Relaxed point defects in Cu2CdGeTe2S2 (C2)

Each is one defect in a periodic cell, named by the atoms that it adds and removes. Nearby atoms may have rearranged, and its site needn't be the most stable one. Unless it was free, the lattice is the bulk crystal's, which may come from another functional.

Cu in place of one Te atom (Cd6Cu13Ge6S12Te11, charge -1), loosely relaxed in r2SCAN:
48
Lattice="3.6877 -8.7462 5.2422 3.6877 8.7462 5.2422 -5.1286 0 10.4912" pbc="T T T"
S 0.515 1.378 2.087
Cu 1.328 -2.96 3.647
Cu 1.128 2.865 3.739
Te -0.467 -1.311 4.547
Cd 3.62 -5.942 5.241
Cd 3.622 5.671 5.208
Te 1.588 -4.181 5.947
Te 1.551 1.584 5.919
Cu -0.236 -0.073 6.877
S 4.32 -1.401 7.206
S -1.932 1.391 7.35
S 4.33 4.309 7.286
Ge 2.428 3.126 7.836
Ge 2.583 -2.777 8.026
S 0.518 -1.591 8.376
S 0.53 4.28 8.46
Cu 5.007 0.045 8.811
Cu -1.248 2.897 8.922
Cu -1.234 -2.978 8.97
Te -3.069 -1.342 9.809
Te 3.212 1.625 9.811
Cu 3.584 -3.814 9.894
Cd 1.08 -0.166 10.389
Cd 1.166 5.677 10.543
Cd 1.893 -5.575 10.562
Te 5.117 -1.398 11.042
Te -0.782 -4.339 11.118
Te -1.018 1.604 11.172
Cu -2.854 0.004 12.031
Cu 3.483 2.902 12.105
Cu 3.405 -3.006 12.197
S 1.713 -1.515 12.541
S 1.698 4.289 12.625
Ge -0.132 -8.525 13.083
Ge -0.178 -2.729 13.054
Ge 5.966 0.175 13.099
Ge -0.248 3.135 13.138
S -2.086 -1.556 13.55
S -2.28 4.295 13.647
S 4.222 1.476 13.732
Cu 2.498 0.002 14.112
Te 0.639 -4.21 15.045
Te 0.631 1.584 15.035
Cd -1.497 -0.149 15.632
Te 2.723 -1.319 16.386
Cu 0.849 -2.907 17.303
Cu 0.961 2.897 17.256
S 1.666 1.407 18.873

Cu in place of one Te atom (Cd6Cu13Ge6S12Te11, charge -3), loosely relaxed in r2SCAN:
48
Lattice="3.6877 -8.7462 5.2422 3.6877 8.7462 5.2422 -5.1286 0 10.4912" pbc="T T T"
S 0.674 1.545 2.203
Cu 1.25 -2.905 3.662
Cu 1.322 2.934 3.83
Te -0.484 -1.167 4.45
Cd 3.663 -5.976 5.336
Cd 3.684 5.692 5.303
Te 1.601 -4.163 5.893
Te 1.53 1.619 5.979
Cu -0.27 -0.084 6.84
S 4.272 -1.385 7.073
S -1.969 1.407 7.306
S 4.362 4.273 7.331
Ge 2.452 3.108 7.933
Ge 2.599 -2.814 7.977
S 0.546 -1.575 8.363
S 0.526 4.242 8.537
Cu 4.994 -0.052 8.792
Cu -1.288 2.836 8.932
Cu -1.235 -2.932 8.97
Cu 3.635 -3.788 9.838
Te -3.057 -1.283 9.865
Te 3.3 1.581 9.899
Cd 1.925 -5.514 10.412
Cd 1.194 -0.227 10.414
Cd 1.257 5.777 10.506
Te 4.94 -1.819 10.733
Te -0.778 -4.305 11.137
Te -0.89 1.568 11.156
Cu -2.809 0.095 12.077
Cu 3.281 -3.197 12.204
Cu 3.55 2.958 12.185
S 1.737 -1.529 12.619
S 1.744 4.355 12.598
Ge 5.907 0.297 12.825
Ge -0.13 -8.515 13.098
Ge -0.198 -2.699 13.083
Ge -0.195 3.198 13.093
S -2.119 -1.525 13.557
S -2.153 4.385 13.655
S 4.216 1.607 13.867
Cu 2.534 0.067 14.159
Te 0.632 1.647 15.021
Te 0.639 -4.21 15.054
Cd -1.53 -0.051 15.561
Te 2.744 -1.304 16.395
Cu 0.865 -2.878 17.3
Cu 1.027 2.907 17.279
S 1.654 1.38 18.918

Cu in place of one Te atom (Cd6Cu13Ge6S12Te11, charge -2, atomic moments summing to 0.7 μB), loosely relaxed in r2SCAN:
48
Lattice="3.6877 -8.7462 5.2422 3.6877 8.7462 5.2422 -5.1286 0 10.4912" pbc="T T T"
S 0.601 1.482 2.142
Cu 1.303 -2.923 3.647
Cu 1.168 2.93 3.8
Te -0.477 -1.251 4.509
Cd 3.679 5.67 5.236
Cd 3.648 -5.952 5.276
Te 1.604 -4.162 5.926
Te 1.564 1.599 5.944
Cu -0.247 -0.054 6.853
S 4.3 -1.403 7.131
S -1.94 1.419 7.319
S 4.381 4.295 7.302
Ge 2.465 3.12 7.865
Ge 2.592 -2.786 8.024
S 0.529 -1.569 8.367
S 0.546 4.258 8.505
Cu 4.999 -0.01 8.788
Cu -1.249 2.886 8.92
Cu -1.237 -2.936 8.965
Te -3.049 -1.293 9.836
Te 3.281 1.625 9.844
Cu 3.658 -3.744 9.91
Cd 1.148 -0.172 10.389
Cd 1.952 -5.541 10.451
Cd 1.212 5.728 10.53
Te 5.007 -1.644 10.865
Te -0.753 -4.315 11.112
Te -0.959 1.609 11.166
Cu -2.824 0.067 12.064
Cu 3.516 2.945 12.148
Cu 3.35 -3.074 12.26
S 1.733 -1.501 12.578
S 1.718 4.327 12.617
Ge 5.948 0.234 12.983
Ge -0.115 -8.51 13.085
Ge -0.172 -2.71 13.062
Ge -0.219 3.164 13.126
S -2.091 -1.539 13.543
S -2.226 4.326 13.65
S 4.217 1.554 13.797
Cu 2.524 0.041 14.134
Te 0.651 -4.2 15.047
Te 0.632 1.616 15.035
Cd -1.501 -0.113 15.599
Te 2.733 -1.305 16.395
Cu 0.856 -2.896 17.308
Cu 1.029 2.904 17.273
S 1.663 1.386 18.892

Cu in place of one Ge atom (Cd6Cu13Ge5S12Te12, charge -3), loosely relaxed in r2SCAN:
48
Lattice="3.6877 -8.7462 5.2422 3.6877 8.7462 5.2422 -5.1286 0 10.4912" pbc="T T T"
S 0.689 1.38 2.138
Cu 1.361 2.918 3.635
Cu 1.268 -2.875 3.714
Te -0.515 -1.223 4.515
Cd 3.605 -0.161 5.246
Cd 3.589 5.76 5.271
Cd 3.725 -6.089 5.383
Te 1.618 -4.267 5.901
Te 1.537 1.617 5.927
Cu -0.238 -0.083 6.796
S 4.284 -1.527 7.324
S -1.95 1.403 7.327
S 4.321 4.349 7.344
Cu 2.404 -8.348 7.861
Ge 2.407 -2.749 7.864
Ge 2.41 3.153 7.863
S 0.534 -1.525 8.411
S 0.501 4.345 8.393
Cu -1.224 -2.925 8.901
Cu 5.052 -0.079 8.935
Cu -1.221 2.91 8.892
Te 3.191 -4.268 9.825
Te -3.014 -1.303 9.816
Te 3.277 1.619 9.8
Cd 1.085 -6.087 10.35
Cd 1.213 -0.159 10.491
Cd 1.235 5.757 10.465
Te -0.91 1.597 11.139
Te -0.949 -4.237 11.153
Te 5.331 -1.229 11.212
Cu 3.55 -2.892 12.013
Cu -2.754 -0.014 12.085
Cu 3.451 2.918 12.091
S 1.768 -1.538 12.591
S 1.71 4.336 12.579
Ge -0.156 -8.527 13.108
Ge -0.154 -2.7 13.11
Ge -0.158 3.135 13.112
S -2.073 -1.534 13.631
S 4.126 1.384 13.59
S -2.028 4.333 13.65
Cu 2.442 -0.012 14.134
Te 0.636 -4.237 15.067
Te 0.599 1.597 15.083
Te 2.704 -1.308 16.401
Cu 0.91 -2.932 17.32
Cu 0.907 2.906 17.329
S 1.638 1.402 18.896

Cu in place of one Ge atom (Cd6Cu13Ge5S12Te12, charge -2, atomic moments summing to 0.8 μB), loosely relaxed in r2SCAN:
48
Lattice="3.6877 -8.7462 5.2422 3.6877 8.7462 5.2422 -5.1286 0 10.4912" pbc="T T T"
S 0.707 1.35 2.118
Cu 1.37 2.888 3.64
Cu 1.276 -2.893 3.705
Te -0.484 -1.205 4.52
Cd 3.606 -0.156 5.235
Cd 3.589 5.781 5.255
Cd 3.716 -6.079 5.362
Te 1.586 -4.247 5.915
Te 1.537 1.617 5.94
Cu -0.24 -0.087 6.812
S 4.285 -1.525 7.313
S -1.953 1.397 7.327
S 4.308 4.354 7.329
Cu 2.407 -8.304 7.865
Ge 2.408 -2.725 7.864
Ge 2.407 3.161 7.865
S 0.532 -1.523 8.421
S 0.51 4.354 8.409
Cu -1.226 -2.928 8.899
Cu 5.053 -0.083 8.919
Cu -1.215 2.914 8.886
Te 3.223 -4.249 9.809
Te -3.013 -1.308 9.816
Te 3.278 1.618 9.788
Cd 1.095 -6.078 10.372
Cd 1.211 -0.157 10.502
Cd 1.228 5.785 10.481
Te -0.958 -4.243 11.147
Te -0.904 1.607 11.138
Te 5.308 -1.21 11.207
Cu 3.544 -2.905 12.019
Cu -2.712 -0.019 12.079
Cu 3.448 2.889 12.091
S 1.756 -1.554 12.596
S 1.725 4.328 12.575
Ge -0.157 -8.529 13.111
Ge -0.153 -2.728 13.107
Ge -0.157 3.139 13.109
S -2.059 -1.551 13.628
S 4.11 1.35 13.614
S -2.038 4.327 13.648
Cu 2.399 -0.016 14.143
Te 0.64 -4.243 15.07
Te 0.589 1.611 15.082
Te 2.701 -1.31 16.404
Cu 0.911 -2.936 17.318
Cu 0.899 2.911 17.335
S 1.639 1.398 18.896

Cd in place of one S atom (Cd7Cu12Ge6S11Te12, charge +2), loosely relaxed in r2SCAN:
48
Lattice="3.6877 -8.7462 5.2422 3.6877 8.7462 5.2422 -5.1286 0 10.4912" pbc="T T T"
Cd 1.114 1.616 2.19
Cu 1.264 -2.951 3.656
Cu 1.62 3.353 4.173
Te -0.465 -1.255 4.504
Cd 3.528 -5.862 5.067
Cd 3.686 -0.17 5.285
Cd 3.662 5.701 5.37
Te 1.481 -4.223 5.939
Te 1.558 1.569 5.948
Cu -0.274 -0.082 6.813
S 4.285 -1.542 7.359
S -1.962 1.363 7.375
S 4.294 4.239 7.375
Ge 2.379 -8.468 7.787
Ge 2.388 -2.705 7.864
Ge 2.388 3.095 7.917
S 0.485 -1.539 8.399
S 0.505 4.295 8.45
Cu -1.207 -2.976 8.936
Cu -1.242 2.914 8.879
Cu 4.951 -0.085 8.971
Te 3.124 -4.246 9.838
Te -3.028 -1.352 9.84
Te 3.181 1.571 9.859
Cd 1.049 -6.074 10.51
Cd 1.11 -0.23 10.518
Cd 1.164 5.7 10.52
Te -1.004 -4.276 11.185
Te 5.199 -1.365 11.199
Te -0.96 1.678 11.172
Cu -2.216 -0.294 11.974
Cu 3.419 -3.022 12.125
Cu 3.422 2.836 12.114
S 1.718 -1.577 12.622
S 1.742 4.3 12.605
Ge -0.154 -2.795 13.136
Ge -0.171 -8.551 13.15
Ge -0.129 3.151 13.181
S 4.135 1.349 13.649
S -1.962 4.465 13.61
S -2.038 -1.622 13.726
Cu 2.393 -0.038 14.135
Te 0.653 -4.268 15.109
Te 0.644 1.591 15.094
Te 2.742 -1.285 16.393
Cu 0.917 -2.855 17.252
Cu 0.908 2.836 17.37
S 1.569 1.299 18.914

Cd in place of one S atom (Cd7Cu12Ge6S11Te12, charge -2), relaxed in r2SCAN:
48
Lattice="3.6877 -8.7462 5.2422 3.6877 8.7462 5.2422 -5.1286 0 10.4912" pbc="T T T"
Cd 1.095 1.513 2.404
Cu 1.311 -2.913 3.725
Cu 1.669 3.62 4.059
Te -0.701 -1.54 4.558
Cd 3.632 -0.188 5.24
Te 1.398 1.428 5.251
Cd 3.748 -6.244 5.385
Cd 3.705 5.715 5.491
Te 1.657 -4.293 5.908
Cu -0.316 -0.093 6.627
S -1.943 1.372 7.332
S 4.251 -1.462 7.361
S 4.342 4.285 7.443
Ge 2.315 2.97 7.685
Ge 2.358 -2.685 7.819
Ge 2.364 -8.46 7.913
S 0.504 -1.42 8.331
S 0.403 4.296 8.382
Cu -1.343 2.953 8.833
Cu -1.189 -2.851 8.92
Cu 5.001 -0.002 8.967
Te 3.101 -4.191 9.835
Te -3.05 -1.298 9.81
Te 3.278 1.694 9.881
Cd 1.093 -6.101 10.435
Cd 1.261 -0.126 10.446
Cd 0.98 5.49 10.507
Te -0.941 -4.25 11.11
Te -0.828 1.727 11.095
Te 5.257 -1.332 11.188
Cu -2.18 -0.183 11.905
Cu 3.448 -2.924 12.095
Cu 3.497 2.94 12.132
S 1.698 -1.523 12.553
S 1.763 4.326 12.655
Ge -0.196 -8.521 13.081
Ge -0.148 -2.756 13.081
Ge -0.125 3.169 13.177
S -2.043 -1.58 13.616
S -1.827 4.65 13.595
S 4.015 1.333 13.668
Cu 2.318 -0.068 14.159
Te 0.536 -4.24 15.065
Te 0.581 1.594 15.125
Te 2.688 -1.305 16.372
Cu 0.815 -2.848 17.211
Cu 0.915 2.912 17.326
S 1.598 1.391 18.867

Cd in place of one S atom (Cd7Cu12Ge6S11Te12, charge -4), relaxed in r2SCAN:
48
Lattice="3.6877 -8.7462 5.2422 3.6877 8.7462 5.2422 -5.1286 0 10.4912" pbc="T T T"
Cd 1.067 1.494 2.418
Cu 1.365 -2.942 3.81
Cu 1.756 3.471 4.201
Te -0.697 -1.591 4.537
Te 1.483 1.196 5.249
Cd 3.724 -0.388 5.324
Cd 3.708 -6.05 5.502
Cd 3.54 5.646 5.564
Te 1.704 -4.158 6.083
Cu -0.453 -0.053 6.561
S 4.651 -1.506 7.309
S -2.013 1.425 7.353
S 4.383 4.289 7.485
Ge 2.284 3.02 7.648
Ge 2.347 -8.527 7.884
Ge 2.422 -2.396 8.091
S 0.039 -1.347 8.346
S 0.4 4.311 8.499
Cu 5.032 0.038 8.914
Cu -1.326 2.92 8.866
Cu -1.452 -2.886 8.98
Te 3.196 1.647 9.815
Te -3.26 -1.31 9.94
Te 3.192 -4.355 9.973
Cd 1.169 -0.219 10.28
Cd 1.127 -6.138 10.385
Cd 1.056 5.43 10.614
Te -0.914 -4.28 11.104
Te -0.837 1.675 11.13
Te 5.128 -1.337 11.164
Cu -2.212 -0.211 11.943
Cu 3.536 2.951 12.052
Cu 3.38 -2.97 12.167
S 1.676 -1.5 12.522
S 1.766 4.244 12.726
Ge -0.116 -2.786 13.064
Ge -0.21 -8.485 13.173
Ge -0.119 3.079 13.222
S -2 -1.634 13.623
S 4.019 1.327 13.61
S -1.813 4.549 13.652
Cu 2.29 -0.034 14.119
Te 0.604 -4.23 15.069
Te 0.566 1.555 15.196
Te 2.9 -1.22 16.36
Cu 1.174 -2.9 17.187
Cu 0.969 2.922 17.371
S 1.635 1.476 18.976

Cd in place of one S atom (Cd7Cu12Ge6S11Te12, charge +1, atomic moments summing to 0.7 μB), relaxed in r2SCAN:
48
Lattice="3.6877 -8.7462 5.2422 3.6877 8.7462 5.2422 -5.1286 0 10.4912" pbc="T T T"
Cd 1.114 1.649 2.194
Cu 1.269 -2.952 3.68
Cu 1.623 3.347 4.159
Te -0.49 -1.276 4.521
Cd 3.593 -5.916 5.126
Cd 3.658 -0.184 5.284
Cd 3.654 5.731 5.381
Te 1.509 -4.255 5.94
Te 1.554 1.577 5.954
Cu -0.272 -0.089 6.812
S 4.273 -1.558 7.354
S -1.958 1.367 7.367
S 4.297 4.26 7.373
Ge 2.36 -8.418 7.789
Ge 2.382 -2.734 7.867
Ge 2.394 3.107 7.917
S 0.49 -1.548 8.398
S 0.514 4.307 8.439
Cu -1.225 -2.957 8.949
Cu 4.972 -0.095 8.946
Cu -1.234 2.918 8.865
Te 3.115 -4.274 9.846
Te -3.036 -1.332 9.844
Te 3.228 1.581 9.842
Cd 1.033 -6.095 10.486
Cd 1.157 -0.222 10.497
Cd 1.164 5.696 10.525
Te -0.883 1.672 11.143
Te -1.006 -4.271 11.185
Te 5.187 -1.359 11.193
Cu -2.213 -0.253 11.968
Cu 3.415 -3.011 12.112
Cu 3.414 2.84 12.109
S 1.709 -1.57 12.607
S 1.746 4.307 12.619
Ge -0.172 -8.544 13.14
Ge -0.156 -2.777 13.127
Ge -0.123 3.142 13.177
S -1.933 4.474 13.638
S -2.052 -1.61 13.703
S 4.059 1.331 13.66
Cu 2.365 -0.08 14.173
Te 0.668 -4.252 15.089
Te 0.611 1.571 15.103
Te 2.721 -1.309 16.419
Cu 0.9 -2.889 17.278
Cu 0.897 2.845 17.356
S 1.576 1.318 18.904

Cd in place of one Te atom (Cd7Cu12Ge6S12Te11, charge +2), loosely relaxed in r2SCAN:
48
Lattice="3.6877 -8.7462 5.2422 3.6877 8.7462 5.2422 -5.1286 0 10.4912" pbc="T T T"
S 0.555 1.397 2.025
Cu 1.337 -2.866 3.588
Cu 1.51 2.725 3.552
Te -0.446 -1.285 4.576
Cd 3.65 -0.127 5.217
Te 1.605 -4.141 5.913
Te 1.501 1.707 5.898
Cu -0.207 -0.027 6.844
S 4.317 -1.504 7.307
S 4.379 4.339 7.297
S -1.923 1.387 7.366
Ge 2.474 3.189 7.845
Ge 2.374 -8.565 7.867
Ge 2.476 -2.75 7.935
S 0.584 -1.505 8.387
S 0.534 4.321 8.397
Cu 5.022 0.052 8.781
Cu -1.183 -2.869 8.871
Cu -1.219 2.915 8.909
Te -2.994 -1.277 9.814
Te 3.247 1.659 9.782
Cd 3.443 -4.227 10.067
Cd 1.122 -0.074 10.435
Cd 1.113 -6.078 10.528
Cd 1.15 5.697 10.526
Te -0.859 -4.191 11.101
Te 5.269 -1.286 11.056
Te -0.987 1.65 11.158
Cu 3.519 2.959 12.05
Cu -2.792 0.045 12.059
Cu 3.579 -2.715 12.377
S 1.73 -1.465 12.538
S 1.758 4.331 12.598
Ge -0.164 -8.537 13.117
Ge -0.14 -2.683 13.113
Ge -0.142 3.148 13.11
S -2.041 -1.492 13.593
S 4.207 1.431 13.615
S -2.089 4.342 13.647
Cu 2.475 0.009 14.137
Te 0.694 -4.194 15.044
Te 0.653 1.606 15.052
Cd -1.474 -5.9 15.677
Cd -1.383 5.725 15.719
Te 2.728 -1.292 16.388
Cu 0.993 2.928 17.245
Cu 0.923 -2.905 17.298
S 1.658 1.43 18.851

Cd in place of one Te atom (Cd7Cu12Ge6S12Te11, charge -2), loosely relaxed in r2SCAN:
48
Lattice="3.6877 -8.7462 5.2422 3.6877 8.7462 5.2422 -5.1286 0 10.4912" pbc="T T T"
S 0.715 1.584 2.15
Cu 1.286 -2.857 3.658
Cu 1.704 2.825 3.687
Te -0.496 -1.168 4.428
Cd 3.672 -5.942 5.288
Te 1.598 -4.163 5.871
Te 1.538 1.676 5.928
Cu -0.285 -0.013 6.765
S 4.282 -1.411 7.107
S -1.981 1.412 7.371
S 4.38 4.305 7.357
Ge 2.538 -2.765 7.92
Ge 2.465 3.141 7.896
S 0.523 -1.517 8.291
S 0.539 4.266 8.565
Cu 4.975 -0.054 8.801
Cu -1.228 -2.863 8.94
Cu -1.263 2.889 8.948
Te 3.282 1.6 9.844
Te -3.045 -1.261 9.877
Cd 3.45 -4.173 10.068
Cd 1.174 -0.196 10.348
Cd 1.431 -5.858 10.435
Cd 1.271 5.797 10.527
Te 4.973 -1.861 10.753
Te -0.907 -4.239 11.143
Te -0.879 1.603 11.155
Cu -2.758 0.128 12.096
Cu 3.523 2.954 12.101
Cu 3.445 -2.859 12.517
S 1.694 -1.469 12.58
S 1.786 4.373 12.601
Ge 6.002 0.287 12.765
Ge -0.151 -8.525 13.127
Ge -0.193 -2.685 13.089
Ge -0.095 3.176 13.075
S -2.091 -1.49 13.57
S -1.983 4.419 13.593
S 4.158 1.496 13.71
Cu 2.485 0.018 14.136
Te 0.652 -4.19 15.045
Te 0.656 1.656 15.048
Cd -1.506 -0.048 15.606
Cd -1.383 5.668 15.787
Te 2.759 -1.287 16.396
Cu 0.886 -2.857 17.28
Cu 0.993 2.893 17.342
S 1.632 1.368 18.925

Cd in place of one Te atom (Cd7Cu12Ge6S12Te11, charge -4), relaxed in r2SCAN:
48
Lattice="3.6877 -8.7462 5.2422 3.6877 8.7462 5.2422 -5.1286 0 10.4912" pbc="T T T"
S 0.764 1.347 2.084
S 2.282 4.448 3.298
Cu 1.265 -2.929 3.623
Cu 1.319 2.562 3.812
Te -0.479 -1.209 4.453
Cd 3.505 5.649 5.159
Te 1.758 -4.182 5.835
Te 1.487 1.532 6.063
Cu -0.344 -0.14 6.843
S 4.2 -1.293 7.018
S -2.007 1.351 7.349
S 4.332 4.316 7.26
Ge 2.558 -2.701 7.904
Ge 2.437 3.161 7.906
S 0.54 -1.543 8.381
S 0.504 4.263 8.576
Cu 4.961 -0.021 8.727
Cu -1.181 -2.982 8.922
Cu -1.249 2.767 8.972
Te -3.099 -1.431 9.823
Te 3.294 1.592 9.835
Cd 3.572 -4.063 9.942
Cd 1.132 -0.139 10.417
Cd 1.558 -5.755 10.459
Cd 1.301 5.73 10.617
Te 4.825 -1.635 10.861
Te -0.894 -4.293 11.167
Te -0.819 1.649 11.245
Cu -2.642 -0.018 11.972
Cu 3.778 2.816 12.076
Cu 3.364 -2.952 12.455
S 2.096 4.281 12.512
S 1.68 -1.461 12.638
Ge 5.956 0.251 12.818
Ge -0.176 -8.589 13.122
Ge -0.191 -2.71 13.102
Ge -0.139 3.634 13.08
S -2.099 -1.537 13.57
S 4.184 1.483 13.844
Cu 2.438 0.039 14.238
Te 0.724 -4.21 15.043
Te 0.62 1.768 14.959
Cd -1.491 0.081 15.46
Cd -1.326 -6 15.823
Te 2.711 -1.406 16.433
Cu 0.697 -2.868 17.295
Cu 0.957 2.838 17.306
S 1.647 1.365 18.941

Cd in place of one Te atom (Cd7Cu12Ge6S12Te11, charge +1, atomic moments summing to 0.7 μB), loosely relaxed in r2SCAN:
48
Lattice="3.6877 -8.7462 5.2422 3.6877 8.7462 5.2422 -5.1286 0 10.4912" pbc="T T T"
S 0.556 1.405 2.025
Cu 1.355 -2.896 3.608
Cu 1.511 2.723 3.57
Te -0.427 -1.279 4.559
Cd 3.649 -5.887 5.193
Te 1.614 -4.143 5.919
Te 1.544 1.672 5.898
Cu -0.211 -0.017 6.836
S 4.332 -1.468 7.282
S 4.366 4.339 7.295
S -1.928 1.387 7.376
Ge 2.467 3.18 7.844
Ge 2.367 -8.547 7.864
Ge 2.507 -2.739 7.97
S 0.554 -1.513 8.364
S 0.542 4.321 8.422
Cu 5.019 0.061 8.797
Cu -1.199 -2.889 8.888
Cu -1.219 2.921 8.906
Te -3.002 -1.282 9.82
Te 3.234 1.656 9.786
Cd 3.389 -4.25 10.097
Cd 1.114 -0.094 10.397
Cd 1.201 -6.02 10.526
Cd 1.167 5.711 10.53
Te -0.883 -4.21 11.11
Te 5.252 -1.292 11.064
Te -0.97 1.647 11.152
Cu 3.516 2.954 12.05
Cu -2.788 0.052 12.054
Cu 3.572 -2.736 12.369
S 1.728 -1.466 12.52
S 1.754 4.325 12.601
Ge -0.155 -8.526 13.116
Ge -0.145 -2.68 13.091
Ge -0.153 3.151 13.109
S -2.046 -1.494 13.582
S 4.201 1.441 13.63
S -2.104 4.345 13.638
Cu 2.479 -0.002 14.119
Te 0.688 -4.187 15.036
Te 0.668 1.611 15.038
Cd -1.462 -0.132 15.7
Cd -1.403 5.718 15.718
Te 2.736 -1.282 16.391
Cu 0.916 -2.898 17.295
Cu 0.969 2.914 17.253
S 1.662 1.433 18.861

Cd in place of one Te atom (Cd7Cu12Ge6S12Te11, charge -1, atomic moments summing to 0.7 μB), loosely relaxed in r2SCAN:
48
Lattice="3.6877 -8.7462 5.2422 3.6877 8.7462 5.2422 -5.1286 0 10.4912" pbc="T T T"
S 0.639 1.496 2.07
Cu 1.326 -2.898 3.632
Cu 1.582 2.77 3.646
Te -0.455 -1.231 4.487
Cd 3.656 -5.913 5.227
Te 1.603 -4.148 5.895
Te 1.556 1.647 5.914
Cu -0.271 -0.011 6.782
S 4.305 -1.429 7.169
S 4.373 4.308 7.317
S -1.963 1.411 7.37
Ge 2.328 -8.499 7.709
Ge 2.463 3.15 7.864
Ge 2.534 -2.75 7.966
S 0.518 -1.518 8.301
S 0.546 4.288 8.515
Cu 4.988 -0.021 8.806
Cu -1.225 -2.878 8.928
Cu -1.244 2.908 8.932
Te 3.269 1.625 9.813
Te -3.032 -1.269 9.851
Cd 3.482 -4.143 10.122
Cd 1.137 -0.158 10.344
Cd 1.421 -5.87 10.468
Cd 1.227 5.752 10.541
Te 5.098 -1.573 10.939
Te -0.886 -4.238 11.123
Te -0.924 1.627 11.156
Cu -2.768 0.093 12.081
Cu 3.519 2.956 12.066
Cu 3.471 -2.818 12.464
S 1.697 -1.458 12.551
S 1.77 4.346 12.611
Ge -0.145 -8.522 13.117
Ge -0.176 -2.686 13.078
Ge -0.128 3.164 13.097
S -2.072 -1.499 13.573
S -2.071 4.371 13.609
S 4.169 1.492 13.681
Cu 2.493 0.011 14.128
Te 0.672 -4.179 15.038
Te 0.66 1.628 15.04
Cd -1.478 -0.094 15.646
Cd -1.401 5.68 15.74
Te 2.75 -1.284 16.393
Cu 0.889 -2.875 17.287
Cu 0.989 2.891 17.291
S 1.643 1.386 18.892

Cd in place of one Te atom (Cd7Cu12Ge6S12Te11, charge -3, atomic moments summing to 0.7 μB), loosely relaxed in r2SCAN:
48
Lattice="3.6877 -8.7462 5.2422 3.6877 8.7462 5.2422 -5.1286 0 10.4912" pbc="T T T"
S 0.647 1.294 2.007
S 2.174 4.51 3.353
Cu 1.331 -2.939 3.635
Cu 1.268 2.546 3.699
Te -0.457 -1.293 4.535
Cd 3.584 5.595 5.158
Te 1.732 -4.168 5.89
Te 1.499 1.551 5.987
Cu -0.324 -0.072 6.85
S 4.206 -1.277 7.08
S 4.351 4.305 7.287
S -1.999 1.377 7.356
Ge 2.533 -2.649 7.946
Ge 2.44 3.14 7.864
S 0.508 -1.516 8.372
S 0.518 4.27 8.514
Cu 4.978 -0.009 8.782
Cu -1.177 -2.986 8.908
Cu -1.234 2.814 8.962
Te -3.071 -1.417 9.792
Te 3.272 1.614 9.81
Cd 3.552 -4.058 9.971
Cd 1.081 -0.107 10.414
Cd 1.54 -5.758 10.483
Cd 1.248 5.668 10.603
Te 5.019 -1.514 10.978
Te -0.9 -4.288 11.159
Te -0.889 1.678 11.247
Cu -2.689 -0.022 11.962
Cu 3.749 2.817 12.068
Cu 3.421 -2.9 12.399
S 2.059 4.255 12.522
S 1.692 -1.468 12.586
Ge 5.989 0.164 12.988
Ge -0.163 -8.584 13.1
Ge -0.171 -2.717 13.087
Ge -0.145 3.589 13.143
S -2.072 -1.53 13.56
S 4.208 1.439 13.781
Cu 2.472 -0.004 14.197
Te 0.708 -4.204 15.05
Te 0.671 1.702 14.981
Cd -1.451 0.044 15.493
Cd -1.379 -5.976 15.746
Te 2.695 -1.404 16.429
Cu 0.679 -2.86 17.295
Cu 0.956 2.842 17.297
S 1.651 1.361 18.909

Cd in place of one Ge atom (Cd7Cu12Ge5S12Te12, charge -2), relaxed in r2SCAN:
48
Lattice="3.6877 -8.7462 5.2422 3.6877 8.7462 5.2422 -5.1286 0 10.4912" pbc="T T T"
S 0.873 1.474 2.086
Cu 1.337 -2.943 3.723
Cu 1.399 2.976 3.673
Te -0.432 -1.342 4.672
Cd 3.558 -0.162 5.228
Cd 3.668 5.738 5.264
Te 1.654 -4.315 5.917
Te 1.522 1.643 5.927
Cu -0.207 -0.058 6.877
S 4.266 -1.53 7.287
S -1.945 1.399 7.33
S 4.307 4.343 7.349
Cd 2.408 -8.452 7.86
Ge 2.409 -2.756 7.863
Ge 2.408 3.158 7.861
S 0.511 4.341 8.384
S 0.553 -1.536 8.452
Cu -1.223 -2.918 8.909
Cu 5.024 -0.043 8.858
Cu -1.214 2.91 8.881
Te 3.155 -4.314 9.812
Te -3.002 -1.287 9.817
Te 3.291 1.651 9.8
Cd 1.031 -6.064 10.419
Cd 1.259 -0.157 10.506
Cd 1.156 5.734 10.47
Te 5.248 -1.347 11.053
Te -0.844 1.613 11.118
Te -0.99 -4.221 11.165
Cu 3.475 -2.951 12.005
Cu -2.645 -0.014 12.052
Cu 3.413 2.972 12.056
S 1.756 -1.542 12.606
S 1.693 4.366 12.587
Ge -0.155 -8.522 13.108
Ge -0.153 -2.708 13.108
Ge -0.158 3.144 13.11
S -2.064 -1.546 13.616
S 3.944 1.471 13.643
S -2.008 4.366 13.64
Cu 2.329 -0.012 14.174
Te 0.678 -4.216 15.055
Te 0.527 1.614 15.104
Cd -1.344 -6.06 15.803
Te 2.693 -1.294 16.403
Cu 0.906 -2.921 17.314
Cu 0.898 2.906 17.34
S 1.638 1.401 18.891
